Relaxed crystal structures

TiV4NiGa2 (P-4m2), relaxed in r2SCAN:
{"group": "P-4m2", "cell": {"a": 4.772, "c": 4.805}, "sites": [["Ni", "1a", 0, 0, 0], ["Ti", "1d", 0, 0, 0.5], ["Ga", "2g", 0, 0.5, 0.7532], ["V", "4k", 0.2538, 0.5, 0.2496]]}

LiMg2VNi2 (I41/amd), relaxed in r2SCAN:
{"group": "I4_1/amd", "origin": 2, "cell": {"a": 7.97, "c": 11.385}, "sites": [["Li", "8e", 0, 0.25, 0.5702], ["Mg", "16g", 0.6938, 0.9438, 0.875], ["V", "8c", 0, 0, 0], ["Ni", "16h", 0, 0.5931, 0.2028]]}

Na3Co2NiGeAs2 (Pmmn), no spin, relaxed in r2SCAN:
{"group": "Pmmn", "origin": 2, "cell": {"a": 11.936, "b": 3.987, "c": 6.622}, "sites": [["Ni", "2b", 0.25, 0.75, -0.0114], ["Co", "4f", 0.0806, 0.25, -0.0061], ["Ge", "2a", 0.25, 0.25, 0.1709], ["As", "4f", 0.5802, 0.25, 0.1894], ["Na", "2a", 0.25, 0.25, 0.6552], ["Na", "4f", 0.5857, 0.25, 0.6568]]}

Sc4MgFe2Ni (I4/mmm), relaxed in r2SCAN:
{"group": "I4/mmm", "cell": {"a": 6.665, "c": 6.457}, "sites": [["Mg", "2a", 0, 0, 0], ["Ni", "2b", 0, 0, 0.5], ["Fe", "4c", 0, 0.5, 0], ["Sc", "8f", 0.25, 0.25, 0.25]]}

Sc4Fe2NiBe (R-3m), relaxed in r2SCAN:
{"group": "R-3m", "cell": {"a": 8.183, "c": 20.519}, "sites": [["Ni", "3a", 0, 0, 0], ["Be", "9d", 0.5, 0, 0.5], ["Ni", "6c", 0, 0, 0.2061], ["Fe", "18h", 0.0983, 0.9017, 0.1002], ["Sc", "18h", 0.1962, 0.8038, 0.2233], ["Sc", "18h", 0.8018, 0.1982, 0.0249]]}

Sc4TiMn2Ni (R-3m), relaxed in r2SCAN:
{"group": "R-3m", "cell": {"a": 8.574, "c": 21.057}, "sites": [["Ni", "3a", 0, 0, 0], ["Ti", "9d", 0.5, 0, 0.5], ["Ni", "6c", 0, 0, 0.2003], ["Mn", "18h", 0.1052, 0.8948, 0.0922], ["Sc", "18h", 0.2073, 0.7927, 0.2288], ["Sc", "18h", 0.7943, 0.2057, 0.0236]]}

Sc12Ti3Fe5Ni3Be (R3m), relaxed in r2SCAN:
{"group": "R3m", "cell": {"a": 8.38, "c": 20.712}, "sites": [["Fe", "3a", 0, 0, 0], ["Ti", "9b", 0.5015, 0.4985, 0.5032], ["Fe", "9b", 0.1042, 0.8958, 0.0965], ["Fe", "3a", 0, 0, 0.2077], ["Ni", "9b", 0.8985, 0.1015, 0.9021], ["Be", "3a", 0, 0, 0.8032], ["Sc", "9b", 0.2063, 0.7937, 0.2295], ["Sc", "9b", 0.7941, 0.2059, 0.7739], ["Sc", "9b", 0.8009, 0.1991, 0.0217], ["Sc", "9b", 0.2039, 0.7961, 0.9801]]}

Sc4MgFe2Ni (R3m), relaxed in r2SCAN:
{"group": "R3m", "cell": {"a": 8.425, "c": 21.616}, "sites": [["Fe", "3a", 0, 0, 0], ["Sc", "9b", 0.4814, 0.5186, 0.4985], ["Fe", "9b", 0.101, 0.899, 0.0883], ["Fe", "3a", 0, 0, 0.1839], ["Ni", "9b", 0.8991, 0.1009, 0.9109], ["Fe", "3a", 0, 0, 0.7643], ["Mg", "9b", 0.2087, 0.7913, 0.2202], ["Sc", "9b", 0.7919, 0.2081, 0.7606], ["Sc", "9b", 0.7984, 0.2016, 0.0134], ["Sc", "9b", 0.2032, 0.7968, 0.9702]]}

Sc4Fe2NiBe (R-3m), relaxed in PBEsol:
{"group": "R-3m", "cell": {"a": 7.975, "c": 20.087}, "sites": [["Ni", "3a", 0, 0, 0], ["Be", "9d", 0.5, 0, 0.5], ["Ni", "6c", 0, 0, 0.2048], ["Fe", "18h", 0.0975, 0.9025, 0.1015], ["Sc", "18h", 0.1999, 0.8001, 0.2243], ["Sc", "18h", 0.8009, 0.1991, 0.0239]]}
